Relaxed surfaces of Ba2ReO4 (I4/mmm)

Miller indices refer to the conventional cell with roughly a = 4.0 Å, c = 13.3 Å. A slab's termination, or an adsorbate's site, needn't be the most stable one. Unless it was free, the lattice is the bulk crystal's, which may come from another functional.

A (001) slab (8 Ba, 16 O and 4 Re atoms), relaxed in r2SCAN:
28
Lattice="5.6895 0 0 0 5.6885 0 0 0 26.6642" pbc="T T F"
O 0 0 7.919
O 2.845 2.844 7.919
Ba 2.845 0 8.003
Ba 0 2.844 8.003
Re 0 0 9.959
O 1.422 1.422 9.95
O 4.267 1.422 9.95
Re 2.845 2.844 9.959
O 1.422 4.266 9.95
O 4.267 4.266 9.95
Ba 2.845 0 11.943
Ba 0 2.844 11.943
O 0 0 12.04
O 2.845 2.844 12.04
O 2.845 0 14.624
O 0 2.844 14.624
Ba 0 0 14.721
Ba 2.845 2.844 14.721
Re 2.845 0 16.706
O 1.422 1.422 16.714
O 4.267 1.422 16.714
Re 0 2.844 16.706
O 1.422 4.266 16.714
O 4.267 4.266 16.714
Ba 0 0 18.661
O 2.845 0 18.745
O 0 2.844 18.745
Ba 2.845 2.844 18.661
